Relaxed structures from a DFT study of these cases:
- interstitial B in TiAl3 (I4/mmm)
- a neutral Al vacancy in TiAl3 (I4/mmm); the lowest of the inequivalent Al sites
- B trapped at a vacancy of Al in TiAl3 (I4/mmm); the lowest of the inequivalent Al sites
- a neutral Ti vacancy in TiAl3 (I4/mmm)
- B trapped at a vacancy of Ti in TiAl3 (I4/mmm)
- B migration by the interstitial mechanism in TiAl3 (I4/mmm)

They can include metastable forms, forms that only their symmetry keeps from distorting, and reference structures, such as a clean host or a free molecule. Many lattices were held, and may come from another functional. Learned potentials proposed many of the starting structures, and made any amorphous part.

A perfect crystal (TiAl3), loosely relaxed in r2SCAN+rVV10 with the lattice free:
{"group": "I4/mmm", "cell": {"a": 3.818, "c": 8.548}, "sites": [["Al", "2b", 0, 0, 0.5], ["Al", "4d", 0, 0.5, 0.25], ["Ti", "2a", 0, 0, 0]]}

A supercell (81 Al, 1 B and 27 Ti atoms), relaxed in r2SCAN:
109
Lattice="-11.4657 0 0 0 11.4657 0 5.7329 -5.7329 -12.8346" pbc="T T T"
Al -3.809 -3.809 -12.799
Al 0.001 -3.821 -12.824
Al 3.81 -3.81 -12.799
Ti -5.732 -1.912 -12.828
Ti -1.904 -1.905 -12.832
Ti 1.905 -1.905 -12.833
Al -3.82 0 -12.825
Al 3.821 -0.001 -12.824
Ti -5.733 1.911 -12.828
Ti -1.905 1.905 -12.832
Ti 1.906 1.905 -12.832
Al -3.809 3.809 -12.799
Al 0.001 3.82 -12.825
Al 3.81 3.809 -12.799
Ti -1.911 5.733 -12.828
Ti 1.912 5.732 -12.828
Al -5.732 -3.824 -10.695
Al -1.911 -3.825 -10.694
Al 1.911 -3.825 -10.694
Al -3.825 -1.912 -10.694
Al 0 -1.91 -10.698
Al 3.826 -1.911 -10.694
Al -5.733 0 -10.693
Al -1.91 0 -10.698
Al 1.911 0 -10.698
Al -3.825 1.91 -10.694
Al 0.001 1.91 -10.698
Al 3.825 1.912 -10.694
Al -5.732 3.824 -10.695
Al -1.91 3.825 -10.694
Al 1.912 3.825 -10.694
Al -3.824 5.733 -10.695
Al 0 5.733 -10.693
Al 3.824 5.733 -10.695
Al -5.733 -1.914 -8.555
Al -1.922 -1.923 -8.587
Al 1.923 -1.922 -8.587
Ti -7.638 0 -8.557
Ti -3.827 0 -8.557
Ti 0 0 -8.56
Al -5.732 1.914 -8.555
Al -1.922 1.922 -8.588
Al 1.923 1.923 -8.587
Ti -7.638 3.827 -8.555
Ti -3.827 3.827 -8.555
Ti 0 3.827 -8.557
Al -5.732 5.733 -8.558
Al -1.914 5.733 -8.555
Al 1.915 5.733 -8.555
Ti -7.638 7.638 -8.555
Ti -3.826 7.639 -8.555
Ti 0 7.638 -8.557
Al 0 -1.993 -6.505
Al -1.993 0 -6.505
Al 1.994 0 -6.505
Al 0.001 1.994 -6.505
Al -7.635 -1.926 -6.414
Al -3.829 -1.926 -6.414
Al -5.732 0 -6.411
Al -7.635 1.926 -6.414
Al -3.83 1.926 -6.414
Al -5.733 3.825 -6.409
Al -1.925 3.83 -6.414
Al 1.926 3.83 -6.414
Al -7.64 5.733 -6.409
Al -3.825 5.733 -6.409
Al 0 5.733 -6.411
Al -5.732 7.64 -6.408
Al -1.925 7.636 -6.414
Al 1.926 7.636 -6.414
Al 0.001 0.001 -4.923
Ti -1.849 -1.849 -4.255
Ti 1.848 -1.849 -4.254
Al -7.635 0 -4.279
Al -3.83 0 -4.279
Ti -5.733 1.913 -4.277
Ti -1.849 1.85 -4.255
Ti 1.85 1.85 -4.256
Al -7.656 3.809 -4.275
Al -3.808 3.809 -4.275
Al 0 3.83 -4.279
Ti -9.552 5.732 -4.276
Ti -5.732 5.733 -4.277
Ti -1.913 5.733 -4.276
Al 0.001 7.636 -4.279
Al -7.657 7.657 -4.274
Al -3.808 7.657 -4.275
Ti -5.732 9.552 -4.276
B 0 -0.002 -2.813
Al -9.431 0.001 -2.078
Al -5.732 0 -2.137
Al -2.033 0 -2.078
Al -7.63 1.932 -2.134
Al -3.835 1.932 -2.134
Al 0.001 2.033 -2.079
Al -9.534 3.834 -2.134
Al -5.733 3.827 -2.143
Al -1.931 3.835 -2.134
Al -7.638 5.732 -2.143
Al -3.827 5.733 -2.143
Al 0 5.733 -2.137
Al -9.533 7.63 -2.134
Al -5.732 7.638 -2.143
Al -1.931 7.631 -2.134
Al -0.001 9.43 -2.078
Al -7.63 9.534 -2.134
Al -3.834 9.534 -2.134
Ti 0.001 -0.001 -0.074
Al -5.732 5.733 0

A supercell (81 Al, 1 B and 27 Ti atoms), relaxed in r2SCAN:
109
Lattice="-11.4657 0 0 0 11.4657 0 5.7329 -5.7329 -12.8346" pbc="T T T"
Al -5.689 -3.807 -10.683
Al -1.911 -3.804 -10.678
Al 1.867 -3.808 -10.683
Al -3.812 -1.895 -10.681
Al -0.01 -1.895 -10.682
Al 3.822 -1.913 -10.697
Al -5.732 0 -10.692
Al -1.911 0.001 -10.68
Al 1.91 0 -10.692
Al -3.812 1.896 -10.682
Al -0.01 1.896 -10.682
Al 3.822 1.914 -10.697
Al -5.689 3.809 -10.683
Al -1.911 3.805 -10.679
Al 1.867 3.808 -10.683
Al -3.789 5.734 -10.673
Al -0.033 5.733 -10.673
Al 3.822 5.733 -10.662
Ti 3.822 -3.83 -8.581
Al -5.731 -1.913 -8.554
Al 1.909 -1.913 -8.554
Ti 3.822 0.001 -8.56
Al -5.731 1.914 -8.554
Al 1.909 1.914 -8.554
Ti 3.821 3.831 -8.581
Al -5.715 5.733 -8.556
Al 1.893 5.733 -8.556
Ti -3.812 -3.813 -8.546
Ti -0.01 -3.814 -8.546
Al -1.911 -1.901 -8.539
Ti -3.825 0 -8.547
Ti 0.003 0.001 -8.547
Al -1.911 1.902 -8.539
Ti -3.812 3.815 -8.546
Ti -0.01 3.814 -8.546
Al -1.911 5.733 -8.541
Al -7.644 -1.915 -6.426
Al -3.824 -1.909 -6.411
Al 0.002 -1.908 -6.411
Al -5.738 0 -6.421
Al -1.911 0 -6.401
Al 1.916 0 -6.421
Al -7.644 1.915 -6.426
Al -3.824 1.909 -6.411
Al 0.002 1.909 -6.41
Al -5.731 3.825 -6.425
Al -1.911 3.818 -6.409
Al 1.909 3.824 -6.425
Al -7.644 5.733 -6.434
Al -3.817 5.733 -6.414
Al -0.005 5.733 -6.414
Al -5.731 7.642 -6.425
Al -1.911 7.648 -6.409
Al 1.909 7.642 -6.424
Al -7.644 0 -4.294
Al -3.84 0 -4.279
Al 0.018 0 -4.279
Ti -9.545 1.919 -4.289
Ti -5.742 1.919 -4.289
Ti -1.911 1.903 -4.255
Al -7.643 3.832 -4.296
Al -3.824 3.82 -4.281
Al 0.002 3.82 -4.281
Ti -5.729 5.733 -4.288
Ti -1.911 5.733 -4.275
Ti 1.908 5.733 -4.288
Al -7.644 7.635 -4.297
Al -3.824 7.646 -4.281
Al 0.002 7.647 -4.281
Ti -9.545 9.548 -4.289
Ti -5.742 9.547 -4.289
Ti -1.911 9.564 -4.255
Al -9.522 0.001 -2.162
Al -5.765 0 -2.161
Al -1.911 0 -2.173
Al -7.643 1.928 -2.156
Al -3.866 1.925 -2.151
Al 0.044 1.926 -2.152
Al -9.544 3.838 -2.153
Al -5.743 3.837 -2.153
Al -7.644 5.733 -2.155
Al -9.544 7.629 -2.153
Al -5.743 7.629 -2.153
Al -7.644 9.538 -2.156
Al -3.866 9.541 -2.152
Al 0.044 9.542 -2.152
Al -1.911 3.82 -2.138
Al -3.822 5.733 -2.143
Al 0.001 5.733 -2.143
Al -1.91 7.647 -2.138
Ti -11.302 0.003 0
Ti -7.644 0.001 0
Ti -3.985 -0.001 0
B -1.911 -0.001 -0.001
Al -9.504 1.958 0
Al -5.783 1.958 0
Al -1.91 2.031 0
Ti -11.439 3.842 0
Ti -3.848 3.842 0
Ti -7.644 3.854 0
Al -9.546 5.734 0
Al -5.741 5.733 0
Al -1.911 5.733 0
Ti -11.439 7.624 0
Ti -7.643 7.614 0
Ti -3.848 7.624 0
Al -1.91 9.434 0
Al -9.505 9.509 0
Al -5.782 9.509 0

A supercell (80 Al and 27 Ti atoms), relaxed in r2SCAN:
107
Lattice="-11.4657 0 0 0 11.4657 0 5.7329 -5.7329 -12.8346" pbc="T T T"
Al 0.027 -3.819 -12.833
Al -5.743 -3.822 -10.719
Al -1.911 -3.821 -10.693
Al 1.921 -3.822 -10.717
Al -3.819 -1.91 -10.697
Al -0.003 -1.911 -10.696
Al 3.821 -1.917 -10.718
Al -5.732 0.004 -10.697
Al -1.911 0.001 -10.693
Al 1.909 0.004 -10.697
Al -3.82 1.911 -10.692
Al -0.002 1.911 -10.693
Al 3.821 1.91 -10.694
Al -5.732 3.818 -10.696
Al -1.911 3.821 -10.692
Al 1.911 3.819 -10.697
Al -3.82 5.733 -10.696
Al -0.003 5.733 -10.696
Al 3.823 5.74 -10.719
Ti -3.824 -3.822 -8.558
Ti 0.002 -3.822 -8.558
Ti 3.822 -3.821 -8.563
Al -5.735 -1.913 -8.573
Al -1.911 -1.911 -8.557
Al 1.912 -1.912 -8.572
Ti -3.821 0.002 -8.553
Ti -0.002 0.002 -8.553
Ti 3.821 -0.002 -8.558
Al -5.733 1.911 -8.558
Al 1.911 1.911 -8.558
Ti -3.821 3.821 -8.553
Ti -0.001 3.821 -8.553
Ti 3.822 3.823 -8.559
Al -5.735 5.734 -8.573
Al -1.911 5.734 -8.558
Al 1.914 5.735 -8.572
Al -1.911 1.911 -8.546
Al -7.644 -1.91 -6.422
Al -3.823 -1.91 -6.417
Al 0 -1.911 -6.416
Al -5.732 0 -6.417
Al -1.911 0 -6.41
Al 1.91 0 -6.416
Al -7.644 1.911 -6.417
Al -3.822 1.912 -6.411
Al 0 1.911 -6.411
Al -5.733 3.823 -6.417
Al -1.911 3.823 -6.411
Al 1.91 3.823 -6.417
Al -7.644 5.733 -6.423
Al -3.822 5.733 -6.417
Al 0.001 5.733 -6.417
Al -5.733 7.643 -6.423
Al -1.911 7.644 -6.417
Al 1.911 7.645 -6.423
Ti -5.733 -1.911 -4.28
Ti -1.912 -1.909 -4.276
Ti 1.912 -1.911 -4.28
Al -7.644 0.001 -4.275
Al -3.819 0.003 -4.26
Al -0.002 0.002 -4.262
Ti -5.731 1.912 -4.276
Ti -1.911 1.912 -4.27
Ti 1.908 1.911 -4.276
Al -7.644 3.822 -4.277
Al -3.821 3.821 -4.26
Al -0.002 3.821 -4.26
Ti -5.734 5.734 -4.28
Ti -1.911 5.73 -4.276
Ti 1.912 5.734 -4.281
Al -7.644 7.644 -4.287
Al -3.822 7.644 -4.276
Al -0.001 7.644 -4.276
Al -9.552 0.001 -2.138
Al -5.736 0 -2.137
Al -1.911 0.009 -2.116
Al -7.644 1.912 -2.14
Al -3.815 1.912 -2.116
Al -0.009 1.911 -2.115
Al -9.551 3.823 -2.137
Al -5.737 3.823 -2.137
Al -1.912 3.815 -2.115
Al -7.644 5.734 -2.141
Al -3.822 5.736 -2.137
Al 0.001 5.737 -2.137
Al -9.554 7.645 -2.141
Al -5.734 7.644 -2.141
Al -1.911 7.643 -2.14
Al -7.644 9.554 -2.141
Al -3.822 9.552 -2.137
Al -0.001 9.552 -2.138
Ti -7.644 0.01 0.001
Al -9.585 1.912 0
Ti -11.453 3.837 0.001
Ti -7.643 3.812 0
Ti -3.836 3.836 0.001
Al -9.544 5.743 0.001
Al -5.742 5.743 -0.001
Al -1.912 5.706 0
Ti -7.644 7.646 0.001
Ti -3.813 7.643 0
Ti -0.008 7.643 0.001
Al -9.546 9.546 0
Al -5.741 9.546 0
Al -1.911 9.584 0
Ti -11.45 11.45 0.001
Ti -3.833 11.455 0.001

A supercell (80 Al and 27 Ti atoms), relaxed in r2SCAN:
107
Lattice="-11.4657 0 0 0 11.4657 0 5.7329 -5.7329 -12.8346" pbc="T T T"
Ti -1.959 -5.71 -12.833
Al -0.031 -3.828 -12.833
Al -3.983 -3.684 -12.833
Ti -1.918 -1.914 -12.833
Al -3.934 -0.109 -12.832
Ti -1.931 1.897 -12.833
Ti 5.728 1.908 -12.833
Al -3.818 3.799 -12.833
Al -0.003 3.822 -12.833
Al -5.712 -3.858 -10.664
Al -1.922 -3.83 -10.699
Al 1.899 -3.819 -10.737
Al -3.772 -1.899 -10.663
Al -0.022 -1.909 -10.689
Al 3.782 -1.883 -10.664
Al -1.914 0.014 -10.699
Al 1.89 0.013 -10.699
Al -5.724 0.053 -10.664
Al -3.811 1.912 -10.699
Al -0.007 1.916 -10.695
Al 3.81 1.903 -10.7
Al -5.734 3.804 -10.689
Al -1.911 3.818 -10.694
Al 1.908 3.82 -10.698
Al -3.813 5.716 -10.697
Al -0.007 5.734 -10.698
Al 3.82 5.724 -10.74
Ti -3.835 -3.82 -8.571
Ti 3.823 -3.816 -8.593
Al -5.733 -1.907 -8.564
Al -1.908 -1.913 -8.557
Al 1.898 -1.909 -8.567
Ti -3.825 0 -8.56
Ti 3.82 -0.009 -8.572
Al -5.739 1.919 -8.558
Al 1.91 1.909 -8.555
Ti 3.813 3.826 -8.559
Al -5.736 5.724 -8.568
Al -1.916 5.736 -8.555
Al 1.91 5.736 -8.573
Ti 0 7.64 -8.558
Ti -0.007 0.005 -8.543
Al -1.914 1.911 -8.543
Ti -3.82 3.819 -8.543
Ti -0.002 3.824 -8.549
Al -7.646 -1.91 -6.423
Al -3.827 -1.91 -6.413
Al -0.005 -1.912 -6.415
Al -5.736 -0.001 -6.413
Al -1.913 -0.003 -6.407
Al 1.904 -0.004 -6.416
Al -7.646 1.913 -6.416
Al -3.828 1.912 -6.408
Al -0.003 1.912 -6.408
Al -5.739 3.821 -6.416
Al -1.913 3.823 -6.408
Al 1.905 3.823 -6.419
Al -7.646 5.73 -6.424
Al -3.83 5.729 -6.416
Al -0.003 5.732 -6.418
Al -5.736 7.645 -6.423
Al -1.913 7.646 -6.415
Al 1.905 7.646 -6.424
Ti -5.735 -1.909 -4.282
Ti -1.919 -1.906 -4.273
Ti 1.912 -1.913 -4.288
Al -7.648 0.003 -4.276
Al -3.823 0.003 -4.258
Al -0.003 -0.008 -4.265
Ti -5.732 1.907 -4.274
Ti 1.897 1.913 -4.26
Al -7.64 3.82 -4.274
Al -3.835 3.823 -4.264
Al 0 3.826 -4.268
Ti -5.739 5.738 -4.288
Ti -1.913 5.723 -4.261
Ti 1.907 5.732 -4.271
Al -7.647 7.644 -4.289
Al -3.823 7.643 -4.276
Al -0.006 7.651 -4.274
Ti -1.91 1.916 -4.239
Al 0.022 1.876 -2.168
Al -9.505 3.834 -2.168
Al -1.952 3.849 -2.168
Al 0.008 5.786 -2.167
Al -9.545 -0.016 -2.134
Al -5.739 0.001 -2.133
Al -1.912 -0.008 -2.093
Al -7.655 1.903 -2.132
Al -3.836 1.913 -2.095
Al -5.755 3.824 -2.143
Al -7.647 5.747 -2.132
Al -3.842 5.746 -2.134
Al -9.544 7.645 -2.133
Al -5.74 7.648 -2.137
Al -1.923 7.636 -2.131
Al -0.002 9.537 -2.143
Al -7.644 9.551 -2.137
Al -3.825 9.552 -2.133
Ti -3.823 0.005 0.001
Ti -1.771 2.053 -0.001
Ti -3.874 3.851 0.001
Al -1.78 5.58 0.001
Al -5.758 5.74 0.001
Ti -3.803 7.6 0.001
Al -1.922 9.53 0.001
Ti -11.438 11.417 0.001

A supercell (80 Al, 1 B and 27 Ti atoms), relaxed in r2SCAN:
108
Lattice="-11.4657 0 0 0 11.4657 0 5.7329 -5.7329 -12.8346" pbc="T T T"
Al -5.758 -3.821 -10.676
Al -1.911 -3.821 -10.714
Al 1.936 -3.821 -10.676
Al -3.836 -1.925 -10.706
Al 0.014 -1.925 -10.707
Al 3.822 -1.936 -10.676
Al -5.747 -0.014 -10.706
Al -1.911 -0.012 -10.723
Al 1.925 -0.014 -10.707
Al -3.834 1.911 -10.724
Al 0.013 1.912 -10.724
Al 3.822 1.911 -10.714
Al -5.747 3.837 -10.707
Al -1.91 3.835 -10.724
Al 1.926 3.836 -10.706
Al -3.836 5.747 -10.707
Al 0.014 5.748 -10.706
Al 3.822 5.759 -10.676
Ti -3.82 -3.822 -8.562
Ti -0.001 -3.822 -8.562
Al -5.733 -1.911 -8.556
Al -1.911 -1.91 -8.569
Al 1.912 -1.912 -8.556
Ti -3.824 -0.003 -8.577
Ti 0.003 -0.003 -8.577
Ti 3.822 0.002 -8.562
Al -5.732 1.911 -8.569
Al -1.911 1.911 -8.588
Al 1.911 1.911 -8.569
Ti -3.825 3.825 -8.577
Ti 0.003 3.825 -8.577
Ti 3.822 3.821 -8.562
Al -5.733 5.734 -8.557
Al -1.911 5.733 -8.569
Al 1.912 5.734 -8.556
Ti -7.643 7.644 -8.542
Al -7.643 -1.91 -6.414
Al -3.822 -1.91 -6.427
Al 0.001 -1.91 -6.427
Al -5.732 0 -6.427
Al -1.911 -0.001 -6.44
Al 1.911 0 -6.427
Al -7.643 1.911 -6.427
Al -3.822 1.911 -6.44
Al 0.001 1.911 -6.44
Al -5.732 3.822 -6.427
Al -1.91 3.823 -6.44
Al 1.911 3.822 -6.427
Al -7.644 5.732 -6.414
Al -3.822 5.733 -6.427
Al 0.001 5.732 -6.427
Al -5.732 7.644 -6.414
Al -1.911 7.644 -6.427
Al 1.91 7.644 -6.414
Ti -5.729 -1.908 -4.277
Ti -1.911 -1.912 -4.293
Ti 1.908 -1.907 -4.277
Al -7.644 -0.001 -4.284
Al -3.821 0.001 -4.297
Al -0.001 0.001 -4.297
Ti -5.733 1.911 -4.292
Ti -1.911 1.911 -4.312
Ti 1.912 1.911 -4.292
Al -7.643 3.823 -4.284
Al -3.82 3.821 -4.297
Al 0 3.821 -4.297
Ti -5.729 5.729 -4.277
Ti -1.911 5.734 -4.292
Ti 1.908 5.73 -4.277
Al -7.643 7.644 -4.266
Al -3.822 7.644 -4.284
Al 0.001 7.644 -4.284
Al -1.911 0.026 -2.178
Al -3.795 1.911 -2.177
Al -0.025 1.911 -2.178
Al -1.91 3.795 -2.177
Al -9.569 0.014 -2.147
Al -5.718 0.015 -2.147
Al -7.643 1.911 -2.14
Al -9.568 3.807 -2.147
Al -5.718 3.808 -2.147
Al -7.644 5.721 -2.13
Al -3.807 5.718 -2.147
Al -0.015 5.718 -2.147
Al -9.567 7.643 -2.13
Al -5.72 7.645 -2.13
Al -1.911 7.644 -2.14
Al -7.643 9.567 -2.13
Al -3.807 9.569 -2.148
Al -0.014 9.569 -2.147
Ti -7.643 0.011 -0.01
Ti -3.663 0.16 -0.01
Ti -0.158 0.158 -0.01
Al -9.565 1.911 -0.01
Al -5.722 1.912 -0.01
B -1.913 1.912 -0.003
Ti -3.666 3.666 -0.009
Ti -0.158 3.664 -0.009
Ti -7.644 3.812 -0.01
Al -9.597 5.69 -0.01
Al -5.69 5.691 -0.01
Al -1.911 5.722 -0.01
Ti -7.643 7.644 -0.009
Ti -3.812 7.644 -0.01
Ti -0.01 7.643 -0.01
Al -9.597 9.598 -0.01
Al -5.689 9.598 -0.01
Al -1.911 9.566 -0.01

A supercell (81 Al and 26 Ti atoms), relaxed in r2SCAN:
107
Lattice="-11.4657 0 0 0 11.4657 0 5.7329 -5.7329 -12.8346" pbc="T T T"
Al 3.923 -3.923 -12.833
Al -5.733 -3.775 -10.672
Al -1.908 -3.813 -10.705
Al 1.907 -3.814 -10.704
Al -3.814 -1.908 -10.704
Al 0 -1.91 -10.698
Al 3.813 -1.907 -10.704
Al -5.734 0 -10.693
Al -1.91 -0.001 -10.697
Al 1.91 0 -10.697
Al -3.814 1.906 -10.704
Al 0 1.91 -10.697
Al 3.812 1.908 -10.703
Al -5.732 3.773 -10.67
Al -1.907 3.813 -10.704
Al 1.907 3.813 -10.704
Al -3.775 5.733 -10.671
Al -0.001 5.733 -10.693
Al 3.775 5.733 -10.672
Ti -3.825 -3.825 -8.568
Ti 0 -3.818 -8.551
Ti 3.825 -3.826 -8.569
Al -5.733 -1.904 -8.562
Al -1.912 -1.912 -8.555
Al 1.911 -1.912 -8.556
Ti -3.818 0 -8.55
Ti 3.817 -0.001 -8.55
Al -5.734 1.904 -8.561
Al -1.912 1.911 -8.555
Al 1.911 1.911 -8.555
Ti -3.825 3.825 -8.569
Ti -0.001 3.818 -8.551
Ti 3.824 3.825 -8.568
Al -5.732 5.733 -8.584
Al -1.904 5.734 -8.56
Al 1.903 5.733 -8.561
Ti 0 0 -8.548
Al -7.64 -1.908 -6.417
Al -3.825 -1.909 -6.417
Al -0.001 -1.909 -6.415
Al -5.733 0 -6.417
Al -1.909 0 -6.414
Al 1.909 0 -6.414
Al -7.641 1.908 -6.417
Al -3.826 1.908 -6.417
Al 0 1.909 -6.414
Al -5.733 3.824 -6.42
Al -1.908 3.825 -6.417
Al 1.908 3.824 -6.417
Al -7.642 5.733 -6.419
Al -3.824 5.733 -6.42
Al 0 5.733 -6.417
Al -5.733 7.641 -6.42
Al -1.909 7.641 -6.417
Al 1.907 7.64 -6.417
Al -7.637 0 -4.272
Al -3.829 0 -4.273
Ti -9.558 1.908 -4.266
Ti -5.732 1.915 -4.283
Ti -1.908 1.908 -4.265
Al -7.645 3.821 -4.279
Al -3.822 3.822 -4.279
Al 0 3.829 -4.273
Ti -9.551 5.733 -4.284
Ti -5.733 5.733 -4.286
Ti -1.915 5.732 -4.283
Al -7.644 7.644 -4.279
Al -3.821 7.644 -4.279
Al 0 7.637 -4.273
Ti -9.559 9.558 -4.265
Ti -5.733 9.551 -4.284
Ti -1.909 9.558 -4.266
Al 0 0.001 -4.247
Al -9.508 0 -2.162
Al -1.958 0.001 -2.162
Al 0 1.959 -2.162
Al -0.001 9.507 -2.163
Al -5.733 0 -2.141
Al -7.64 1.92 -2.13
Al -3.826 1.919 -2.13
Al -9.546 3.825 -2.13
Al -5.733 3.823 -2.137
Al -1.92 3.826 -2.13
Al -7.643 5.733 -2.137
Al -3.823 5.733 -2.137
Al 0 5.733 -2.141
Al -9.546 7.64 -2.13
Al -5.733 7.643 -2.137
Al -1.92 7.64 -2.13
Al -7.64 9.546 -2.13
Al -3.825 9.545 -2.13
Ti -7.644 0 0
Ti -3.822 -0.001 0
Al -9.659 1.808 0
Al -5.733 1.908 0
Ti -7.66 3.806 0
Ti -3.805 3.805 0
Ti -0.001 3.822 0
Al -9.558 5.733 0
Al -5.733 5.733 0
Al -1.908 5.733 0.001
Ti -0.001 7.643 0.001
Ti -7.66 7.66 0
Ti -3.805 7.661 0
Al -5.733 9.558 0
Al -9.656 9.655 0.001
Al -1.807 9.657 -0.001

A supercell (81 Al, 1 B and 26 Ti atoms), relaxed in r2SCAN:
108
Lattice="-11.4657 0 0 0 11.4657 0 5.7329 -5.7329 -12.8346" pbc="T T T"
Al -5.722 -3.765 -10.705
Al -1.911 -3.813 -10.704
Al 1.879 -3.8 -10.689
Al -3.802 -1.902 -10.7
Al -0.011 -1.905 -10.689
Al 3.813 -1.893 -10.702
Al -5.723 -0.001 -10.686
Al -1.908 0 -10.683
Al 1.895 -0.001 -10.69
Al -3.802 1.901 -10.699
Al -0.011 1.905 -10.688
Al 3.813 1.892 -10.702
Al -5.723 3.766 -10.706
Al -1.91 3.813 -10.704
Al 1.879 3.798 -10.688
Al -3.778 5.733 -10.693
Al -0.009 5.733 -10.689
Al 3.804 5.733 -10.675
Ti -3.826 -3.825 -8.574
Ti 3.826 -3.828 -8.592
Al -5.73 -1.905 -8.566
Al -5.73 1.905 -8.565
Ti -3.827 3.825 -8.575
Ti 3.826 3.827 -8.592
Al -5.73 5.733 -8.593
Al -1.908 5.733 -8.568
Al 1.896 5.732 -8.562
Ti -0.003 -3.817 -8.548
Al -1.913 -1.911 -8.546
Al 1.906 -1.912 -8.545
Ti -3.817 0 -8.543
Ti -0.001 0 -8.539
Ti 3.815 -0.001 -8.55
Al -1.912 1.911 -8.546
Al 1.907 1.911 -8.545
Ti -0.004 3.817 -8.548
Al -7.641 -1.909 -6.419
Al -3.826 -1.911 -6.416
Al -0.002 -1.908 -6.405
Al -5.736 0 -6.417
Al -1.91 0 -6.402
Al 1.909 0 -6.408
Al -7.642 1.908 -6.419
Al -3.826 1.91 -6.416
Al -0.002 1.908 -6.405
Al -5.735 3.824 -6.429
Al -1.908 3.824 -6.416
Al 1.907 3.822 -6.418
Al -7.643 5.733 -6.433
Al -3.823 5.732 -6.426
Al -0.003 5.733 -6.418
Al -5.735 7.641 -6.429
Al -1.909 7.641 -6.416
Al 1.906 7.643 -6.418
Al -7.641 0 -4.266
Al -3.837 -0.001 -4.273
Ti -9.559 1.909 -4.26
Ti -5.736 1.916 -4.287
Al -7.645 3.822 -4.288
Al -3.827 3.821 -4.289
Al 0.003 3.828 -4.269
Ti -5.733 5.732 -4.295
Ti -1.917 5.732 -4.285
Ti 1.916 5.733 -4.292
Al -7.645 7.643 -4.288
Al -3.826 7.644 -4.29
Al 0.003 7.638 -4.269
Ti -5.736 9.55 -4.286
Ti -9.56 9.558 -4.259
Al 0.003 0 -4.241
Ti -1.907 1.905 -4.243
Ti -1.906 9.56 -4.243
Al -1.929 0 -2.16
Al -7.641 5.733 -2.151
Al -9.51 0 -2.142
Al -5.742 0 -2.146
Al -7.644 1.92 -2.131
Al -3.853 1.933 -2.146
Al 0.011 1.968 -2.129
Al -9.535 3.831 -2.135
Al -5.744 3.828 -2.146
Al -1.92 3.84 -2.132
Al -3.838 5.732 -2.144
Al 0.01 5.732 -2.148
Al -9.535 7.634 -2.135
Al -5.744 7.638 -2.146
Al -1.92 7.625 -2.132
Al -7.643 9.545 -2.131
Al -3.854 9.531 -2.147
Al 0.01 9.499 -2.128
Ti -7.638 0 0
Ti -3.811 -0.001 0
B -1.622 -0.001 0
Al -9.652 1.837 0
Al -5.753 1.923 0
Al -1.866 2.047 0
Ti -7.657 3.813 0
Ti -3.851 3.836 0
Ti -11.431 3.887 0
Al -9.523 5.733 0
Al -5.756 5.733 0
Al -1.928 5.733 0
Ti -11.432 7.577 0
Ti -3.852 7.629 0
Ti -7.657 7.652 0
Al -1.866 9.417 0
Al -5.753 9.541 0
Al -9.649 9.626 0

A supercell (81 Al, 1 B and 26 Ti atoms), relaxed in r2SCAN:
108
Lattice="-11.4657 0 0 0 11.4657 0 5.7329 -5.7329 -12.8346" pbc="T T T"
Al -1.91 -3.819 -10.706
Al 1.931 -3.802 -10.698
Al -3.825 -1.92 -10.705
Al -0.001 -1.911 -10.691
Al 3.801 -1.932 -10.698
Al -5.753 -0.021 -10.699
Al -1.916 -0.008 -10.708
Al 1.91 0 -10.691
Al -3.819 1.895 -10.715
Al 0.007 1.915 -10.708
Al 3.818 1.908 -10.706
Al -5.726 3.779 -10.677
Al -1.896 3.818 -10.715
Al 1.919 3.824 -10.706
Al -3.781 5.725 -10.677
Al 0.02 5.752 -10.699
Al -5.729 -3.775 -10.571
Al 3.775 5.728 -10.571
Al -1.912 -1.913 -8.556
Al 1.909 -1.91 -8.553
Ti -3.823 -0.007 -8.561
Ti 0 -0.001 -8.557
Al -5.732 1.901 -8.567
Al -1.911 1.91 -8.577
Al 1.912 1.91 -8.556
Ti -7.639 3.822 -8.562
Ti -3.825 3.824 -8.576
Ti 0.006 3.822 -8.561
Al -1.902 5.731 -8.567
Ti -3.823 7.638 -8.562
Ti 0 -3.817 -8.55
Al -5.736 -1.899 -8.522
Ti 3.816 -0.001 -8.55
Al -5.73 5.728 -8.537
Al 1.898 5.735 -8.522
Ti -7.646 7.644 -8.541
Al -7.644 -1.907 -6.403
Al -3.823 -1.911 -6.417
Al -0.002 -1.913 -6.419
Al -5.736 0.002 -6.417
Al -1.909 -0.001 -6.432
Al 1.911 0 -6.419
Al -7.642 1.908 -6.417
Al -3.826 1.91 -6.431
Al 0 1.908 -6.432
Al -5.734 3.82 -6.415
Al -1.911 3.825 -6.431
Al 1.909 3.822 -6.417
Al -7.642 5.732 -6.402
Al -3.821 5.733 -6.415
Al -0.004 5.735 -6.417
Al -5.733 7.641 -6.402
Al -1.909 7.641 -6.417
Al 1.906 7.643 -6.403
Al -7.635 -0.002 -4.266
Al -3.835 0.002 -4.312
Al 0.003 -0.005 -4.297
Ti -5.732 1.916 -4.284
Ti -1.913 1.912 -4.293
Ti 1.909 1.906 -4.272
Al -7.644 3.819 -4.278
Al -3.824 3.823 -4.282
Al -0.003 3.834 -4.312
Ti -5.732 5.731 -4.277
Ti -1.917 5.731 -4.284
Ti 1.91 5.725 -4.273
Al -7.644 7.643 -4.258
Al -3.821 7.643 -4.278
Al 0.001 7.634 -4.267
Ti -9.558 9.557 -4.258
Ti -5.727 9.555 -4.273
Ti -1.907 9.555 -4.272
Al -1.958 -0.005 -2.264
Al 0.003 1.958 -2.264
Al -9.514 -0.008 -2.157
Al 0.007 9.512 -2.157
Al -5.713 0.019 -2.135
Al -7.642 1.914 -2.128
Al -3.802 1.931 -2.136
Al -9.558 3.812 -2.129
Al -5.734 3.822 -2.143
Al -1.932 3.801 -2.136
Al -7.649 5.725 -2.126
Al -3.823 5.733 -2.143
Al -0.02 5.712 -2.135
Al -9.552 7.628 -2.119
Al -5.726 7.648 -2.126
Al -1.915 7.641 -2.128
Al -7.629 9.551 -2.119
Al -3.813 9.557 -2.128
Ti -3.675 0.161 0
Al -0.762 0.761 0
Al -9.62 1.813 0
Al -5.755 1.916 0
B -2.274 2.274 -0.001
Ti -0.162 3.674 0
Ti -7.668 3.806 0
Ti -3.802 3.801 0
Al -9.601 5.688 0
Al -5.732 5.731 0
Al -1.917 5.754 0
Ti -11.462 7.638 0
Ti -7.656 7.654 0.001
Ti -3.808 7.667 0
Al -9.642 9.64 0
Al -5.689 9.6 0
Al -1.814 9.619 0
Ti -7.639 11.461 0.001
